Relaxed structures from a DFT study of BCl3 adsorbed on amorphous Al2O3 with 7.2 F per nm²

They can include metastable forms and reference structures, such as a clean host or a free molecule. Learned potentials proposed many of the starting structures, and made any amorphous part.

A slab (Al36BCl3F8H6O53), relaxed in r2SCAN+rVV10 with the first 52 atoms held:
107
Lattice="10.3634 0 0 -0.0736 10.699 0 0 0 32" pbc="T T F"
H 0.559 4.656 5
H 9.607 0.713 5.199
H 5.632 10.403 5.731
O 0.467 5.129 5.829
O 9.748 10.666 5.761
H 9.216 6.821 6.071
O 5.081 10.394 6.52
H 5.85 3.325 6.611
H 1.074 0.032 6.696
O 8.667 6.339 6.703
O 9.895 2.857 6.856
O 7.309 9.059 6.923
O 7.394 1.112 7.008
O 5.21 2.731 7.013
O 2.407 3.369 7.13
Al 9.449 4.684 7.081
Al 1.776 5.05 7.104
O 2.843 6.349 7.106
Al 8.641 10.293 7.097
O 1.708 0.529 7.281
Al 1.059 2.227 7.485
Al 5.694 1.061 7.626
O 7.882 4.029 7.639
O 9.609 8.793 7.656
Al 8.473 2.212 7.85
Al 5.698 9.097 7.78
Al 8.071 7.673 7.858
O 3.776 9.044 8.201
Al 3.864 3.176 8.336
O 0.419 4.942 8.326
O 9.387 0.712 8.424
Al 3.141 7.388 8.432
O 4.031 1.361 8.509
O 6.329 7.542 8.528
Al 2.936 10.63 8.5
O 5.972 10.427 8.972
Al 6.879 4.149 9.114
O 0.801 2.328 9.245
O 5.134 4.168 9.174
Al 10.305 8.272 9.16
O 1.593 7.613 9.329
O 9.011 7.104 9.36
O 7.605 2.534 9.503
O 2.728 4.054 9.619
Al 0.226 0.58 9.739
O 4.096 6.629 9.674
Al 0.954 4.024 9.782
O 1.936 10.629 9.955
O 7.274 5.504 10.122
Al 5.875 6.843 10.183
O 9.971 9.604 10.252
Al 4.009 4.947 10.604
Al 8.89 5.917 10.706
Al 5.891 10.107 10.684
O 10.076 4.556 10.918
Al 8.117 1.867 11.046
Al 1.994 7.23 11.041
O 9.804 1.294 11.212
O 6.335 8.409 11.236
O 6.987 0.6 11.478
O 2.481 5.617 11.544
O 5.207 5.757 11.642
O 0.321 7.433 11.663
Al 2.617 10.426 11.671
O 4.462 10.578 11.664
Al 10.088 9.126 11.909
O 2.78 8.529 11.965
O 8.009 3.261 12.102
O 2.274 1.466 12.264
O 5.157 2.592 12.264
O 8.599 5.934 12.48
O 0.936 10.18 12.569
Al 0.482 1.189 12.668
Al 9.48 4.261 12.797
Al 5.729 0.758 12.92
O 8.839 8.526 12.948
Al 3.572 2.371 13.032
Al 7.061 8.551 12.985
F 0.187 2.826 13.221
Al 6.576 3.304 13.161
Al 2.214 5.23 13.291
Al 9.899 6.93 13.339
Al 5.095 6.064 13.366
O 0.497 5.396 13.491
F 9.368 0.592 13.742
O 3.058 3.833 13.668
Al 2.7 8.159 13.715
O 6.661 10.091 13.735
O 3.416 6.545 13.85
O 6.436 7.15 13.875
F 4.243 1.062 14.011
O 6.039 4.733 14.011
O 6.736 1.819 14.052
F 1.01 7.869 14.145
O 8.546 4.204 14.359
Al 7.519 5.717 14.497
F 3.364 9.357 14.609
Al 7.832 0.638 14.686
F 8.927 6.797 14.863
O 8.706 1.899 15.848
Al 8.655 3.725 16.057
F 7.462 5.129 16.251
Cl 7.469 10.353 16.683
F 10.042 4.208 16.799
B 8.649 1.353 17.147
Cl 10.127 0.799 17.963
Cl 7.618 2.578 18.13

A slab (Al36BCl3F8H6O53), relaxed in r2SCAN+rVV10 with the first 52 atoms held:
107
Lattice="10.3634 0 0 -0.0736 10.699 0 0 0 32" pbc="T T F"
H 0.559 4.656 5
H 9.607 0.713 5.199
H 5.632 10.403 5.731
O 0.467 5.129 5.829
O 9.748 10.666 5.761
H 9.216 6.821 6.071
O 5.081 10.394 6.52
H 5.85 3.325 6.611
H 1.074 0.032 6.696
O 8.667 6.339 6.703
O 9.895 2.857 6.856
O 7.309 9.059 6.923
O 7.394 1.112 7.008
O 5.21 2.731 7.013
O 2.407 3.369 7.13
Al 9.449 4.684 7.081
Al 1.776 5.05 7.104
O 2.843 6.349 7.106
Al 8.641 10.293 7.097
O 1.708 0.529 7.281
Al 1.059 2.227 7.485
Al 5.694 1.061 7.626
O 7.882 4.029 7.639
O 9.609 8.793 7.656
Al 8.473 2.212 7.85
Al 5.698 9.097 7.78
Al 8.071 7.673 7.858
O 3.776 9.044 8.201
Al 3.864 3.176 8.336
O 0.419 4.942 8.326
O 9.387 0.712 8.424
Al 3.141 7.388 8.432
O 4.031 1.361 8.509
O 6.329 7.542 8.528
Al 2.936 10.63 8.5
O 5.972 10.427 8.972
Al 6.879 4.149 9.114
O 0.801 2.328 9.245
O 5.134 4.168 9.174
Al 10.305 8.272 9.16
O 1.593 7.613 9.329
O 9.011 7.104 9.36
O 7.605 2.534 9.503
O 2.728 4.054 9.619
Al 0.226 0.58 9.739
O 4.096 6.629 9.674
Al 0.954 4.024 9.782
O 1.936 10.629 9.955
O 7.274 5.504 10.122
Al 5.875 6.843 10.183
O 9.971 9.604 10.252
Al 4.009 4.947 10.604
Al 8.886 5.924 10.691
Al 5.9 10.108 10.683
O 10.064 4.563 10.902
Al 1.995 7.253 11.044
Al 8.139 1.86 11.057
O 9.833 1.291 11.23
O 6.323 8.379 11.199
O 7.017 0.575 11.492
O 2.471 5.634 11.525
O 4.465 10.585 11.647
O 5.207 5.713 11.656
O 0.323 7.462 11.665
Al 2.618 10.435 11.673
Al 10.082 9.156 11.911
O 2.791 8.538 11.974
O 8.034 3.227 12.158
O 2.315 1.47 12.285
O 5.253 2.511 12.394
O 8.608 5.956 12.461
O 0.941 10.191 12.576
Al 0.515 1.204 12.736
Al 9.501 4.278 12.753
Al 5.718 0.73 12.927
Al 7.029 8.439 12.914
O 8.809 8.555 12.926
Al 3.613 2.351 13.078
F 0.239 2.89 13.145
Al 6.683 3.191 13.319
Al 2.228 5.245 13.267
Al 9.921 6.951 13.322
Al 5.08 5.939 13.392
O 0.515 5.413 13.469
O 3.178 3.893 13.588
O 6.53 9.948 13.649
F 9.317 0.663 13.705
Al 2.724 8.156 13.725
O 6.42 7.07 13.848
O 3.426 6.535 13.853
F 4.253 1.026 14.062
O 6.096 4.662 14.085
F 1.023 7.878 14.137
O 6.848 1.665 14.164
O 8.638 4.254 14.36
Al 7.798 0.263 14.54
Al 7.537 5.722 14.482
F 3.389 9.338 14.635
F 8.929 6.84 14.823
Cl 1.265 1.213 15.533
Al 9.17 4.223 16.03
F 7.695 5.233 16.31
Cl 8.252 10.111 16.37
O 9.42 2.576 16.476
F 0.101 5.111 16.533
B 0.055 1.786 16.795
Cl 0.42 1.24 18.414

A slab (Al36F8H6O53), relaxed in r2SCAN+rVV10 with the first 52 atoms held:
103
Lattice="10.3634 0 0 -0.0736 10.699 0 0 0 28" pbc="T T F"
H 0.559 4.656 5
H 9.607 0.713 5.199
H 5.632 10.403 5.731
O 0.467 5.129 5.829
O 9.748 10.666 5.761
H 9.216 6.821 6.071
O 5.081 10.394 6.52
H 5.85 3.325 6.611
H 1.074 0.032 6.696
O 8.667 6.339 6.703
O 9.895 2.857 6.856
O 7.309 9.059 6.923
O 7.394 1.112 7.008
O 5.21 2.731 7.013
O 2.407 3.369 7.13
Al 9.449 4.684 7.081
Al 1.776 5.05 7.104
O 2.843 6.349 7.106
Al 8.641 10.293 7.097
O 1.708 0.529 7.281
Al 1.059 2.227 7.485
Al 5.694 1.061 7.626
O 7.882 4.029 7.639
O 9.609 8.793 7.656
Al 8.473 2.212 7.85
Al 5.698 9.097 7.78
Al 8.071 7.673 7.858
O 3.776 9.044 8.201
Al 3.864 3.176 8.336
O 0.419 4.942 8.326
O 9.387 0.712 8.424
Al 3.141 7.388 8.432
O 4.031 1.361 8.509
O 6.329 7.542 8.528
Al 2.936 10.63 8.5
O 5.972 10.427 8.972
Al 6.879 4.149 9.114
O 0.801 2.328 9.245
O 5.134 4.168 9.174
Al 10.305 8.272 9.16
O 1.593 7.613 9.329
O 9.011 7.104 9.36
O 7.605 2.534 9.503
O 2.728 4.054 9.619
Al 0.226 0.58 9.739
O 4.096 6.629 9.674
Al 0.954 4.024 9.782
O 1.936 10.629 9.955
O 7.274 5.504 10.122
Al 5.875 6.843 10.183
O 9.971 9.604 10.252
Al 4.009 4.947 10.604
Al 8.883 5.927 10.703
Al 5.891 10.109 10.664
O 10.081 4.585 10.922
Al 1.988 7.237 11.049
Al 8.079 1.899 11.062
O 9.75 1.302 11.193
O 6.369 8.478 11.288
O 6.917 0.632 11.487
O 2.492 5.635 11.579
O 5.216 5.924 11.632
O 4.437 10.594 11.645
O 0.322 7.478 11.687
Al 2.572 10.472 11.664
O 4.749 3.28 11.887
Al 10.098 9.162 11.918
O 7.923 3.363 12.035
O 2.745 8.577 11.952
O 2.195 1.55 12.13
O 8.589 5.999 12.471
Al 0.44 1.267 12.63
O 0.905 10.257 12.599
Al 3.417 2.591 12.848
Al 6.307 3.5 12.815
Al 9.455 4.335 12.804
Al 5.633 0.611 12.926
O 8.855 8.608 12.993
Al 7.09 8.627 13.055
F 0.164 2.905 13.154
Al 2.194 5.28 13.336
Al 5.115 6.203 13.349
Al 9.876 6.985 13.361
O 0.48 5.483 13.503
F 9.267 0.815 13.723
O 6.472 1.979 13.676
Al 2.699 8.213 13.701
F 4.154 1.254 13.763
O 2.826 3.81 13.834
O 6.027 4.815 13.93
O 3.421 6.605 13.861
O 6.449 7.237 13.937
O 6.664 10.193 13.867
F 1.024 7.951 14.176
O 8.607 4.256 14.382
Al 7.677 1.014 14.535
Al 7.508 5.701 14.537
F 3.457 9.457 14.469
F 8.893 6.83 14.885
O 8.018 1.903 15.927
Al 8.476 3.558 16.006
F 7.33 5.028 16.234
F 9.689 3.914 17.061
